Relaxed crystal structures

GeSi2Se6 (P-31m), relaxed in r2SCAN+rVV10:
{"group": "P-31m", "cell": {"a": 6.101, "c": 6.183}, "sites": [["Ge", "1a", 0, 0, 0], ["Si", "2c", "1/3", "2/3", 0], ["Se", "6k", 0.3429, 0, 0.2336]]}

GeSi2Se6 (I-42d), relaxed in r2SCAN+rVV10:
{"group": "I-42d", "cell": {"a": 5.791, "c": 27.959}, "sites": [["Ge", "4a", 0, 0, 0], ["Si", "8c", 0, 0, 0.3342], ["Se", "16e", 0.2582, 0.7606, 0.0434], ["Se", "8d", 0.2651, 0.25, 0.125]]}

GeSi2Se6 (P21/c), relaxed in r2SCAN+rVV10:
{"group": "P2_1/c", "cell": {"a": 6.431, "b": 8.305, "c": 18.612, "beta": 102.47}, "sites": [["Ge", "4e", 0.8731, 0.141, 0.9592], ["Si", "4e", 0.8774, 0.1337, 0.2915], ["Si", "4e", 0.875, 0.1323, 0.6278], ["Se", "4e", 0.7543, 0.8897, -0.0034], ["Se", "4e", 0.7652, 0.8927, 0.3295], ["Se", "4e", 0.7627, 0.8908, 0.6655], ["Se", "4e", 0.7392, 0.1395, 0.8304], ["Se", "4e", 0.7456, 0.1356, 0.1669], ["Se", "4e", 0.7392, 0.1233, 0.5042]]}

GeSi2Se6 (C2/c), relaxed in r2SCAN+rVV10:
{"group": "C2/c", "cell": {"a": 8.398, "b": 9.257, "c": 13.193, "beta": 110.22}, "sites": [["Ge", "4e", 0, 0.7369, 0.25], ["Si", "8f", 0.8393, -0.008, 0.4078], ["Se", "8f", 0.7564, 0.8669, 0.2496], ["Se", "8f", 0.0982, 0.6006, 0.4121], ["Se", "8f", 0.9268, 0.8663, 0.567]]}

GeSi2Se6 (P-4n2), relaxed in r2SCAN+rVV10:
{"group": "P-4n2", "cell": {"a": 5.447, "c": 15.758}, "sites": [["Ge", "2a", 0, 0, 0], ["Si", "4h", 0.5, 0, 0.1588], ["Se", "8i", 0.2601, 0.7382, 0.0812], ["Se", "4f", 0.2696, 0.2304, 0.25]]}

GeSi2Se6 (Fdd2), relaxed in r2SCAN+rVV10:
{"group": "Fdd2", "cell": {"a": 8.197, "b": 24.603, "c": 9.303}, "sites": [["Ge", "8a", 0, 0, 0], ["Si", "16b", 0.2524, 0.0841, 0.7522], ["Se", "16b", 0.2497, 0.0033, 0.8715], ["Se", "16b", 0.9927, 0.0831, 0.1292], ["Se", "16b", 0.2607, 0.1639, 0.8789]]}

GeSi2Se6 (C2/c), relaxed in r2SCAN+rVV10:
{"group": "C2/c", "cell": {"a": 12.703, "b": 8.243, "c": 18.686, "beta": 90.54}, "sites": [["Ge", "8f", 0.1879, 0.3927, 0.9681], ["Si", "8f", 0.1915, 0.3853, 0.2999], ["Si", "8f", 0.188, 0.3836, 0.6368], ["Se", "8f", 0.1281, 0.14, 1.0136], ["Se", "8f", 0.1341, 0.1448, 0.3467], ["Se", "8f", 0.1305, 0.1419, 0.6828], ["Se", "8f", 0.1257, 0.3847, 0.8486], ["Se", "8f", 0.1277, 0.3809, 0.1851], ["Se", "8f", 0.1224, 0.3695, 0.523]]}

GeSi2Se6 (Cmce), relaxed in r2SCAN+rVV10:
{"group": "Cmce", "cell": {"a": 11.122, "b": 11.591, "c": 14.865}, "sites": [["Ge", "8d", 0.1367, 0, 0], ["Si", "16g", 0.1299, 0.0035, 0.3301], ["Se", "8e", 0.25, 0.38, 0.25], ["Se", "8f", 0, 0.1143, 0.5944], ["Se", "8f", 0, 0.1193, 0.2526], ["Se", "8f", 0, 0.1212, 0.9224], ["Se", "16g", 0.2426, 0.1283, 0.4136]]}
